Relaxed structures: P-6m2 WC(10-10) on F-43m GaN(100)

5 cells of WC(10-10) on 4 of GaN(100), with [1-21-6] along [01-1]; the film is strained by +0.4% and −2.1% in the plane and +0.5% along its normal. The learned potential PET-MAD placed the film on the substrate, for up to three pairs of terminations. DFT then relaxed up to 6 Å on each side of the interface, with the rest of the substrate held and the rest of the film rigid, and the same atoms of each slab alone.

The strained slab of P-6m2 WC(10-10) alone (25 C and 25 W atoms), relaxed in r2SCAN+rVV10:
50
Lattice="0 6.359 0 -6.359 0 0 0 0 24" pbc="T T F"
C -5.089 0.949 6.657
C -1.273 2.22 6.657
C -3.817 3.492 6.657
C -0.001 4.764 6.657
C -2.545 6.036 6.657
W -0.637 0.313 7.274
W -3.181 1.585 7.274
W -5.724 2.856 7.274
W -1.909 4.128 7.274
W -4.453 5.4 7.274
C -3.817 0.313 8.989
C -0.002 1.585 8.989
C -2.545 2.856 8.989
C -5.089 4.128 8.989
C -1.274 5.4 8.989
W -1.909 0.949 9.823
W -4.453 2.22 9.823
W -0.637 3.492 9.823
W -3.181 4.764 9.823
W -5.725 6.036 9.823
C -5.088 0.949 11.505
C -1.272 2.22 11.505
C -3.816 3.492 11.505
C -0.001 4.764 11.505
C -2.544 6.036 11.505
W -0.639 0.313 12.355
W -3.182 1.585 12.355
W -5.726 2.857 12.355
W -1.911 4.128 12.355
W -4.454 5.4 12.355
C -3.816 0.317 14.031
C 0 1.589 14.031
C -2.544 2.861 14.031
C -5.088 4.133 14.031
C -1.272 5.404 14.031
W -1.911 0.95 14.894
W -4.454 2.222 14.894
W -0.639 3.494 14.894
W -3.182 4.765 14.894
W -5.726 6.037 14.894
C -5.089 0.951 16.598
C -1.273 2.223 16.598
C -3.817 3.495 16.598
C -0.002 4.766 16.598
C -2.545 6.038 16.598
W -0.639 0.313 17.345
W -3.183 1.585 17.345
W -5.726 2.857 17.345
W -1.911 4.129 17.345
W -4.454 5.401 17.345
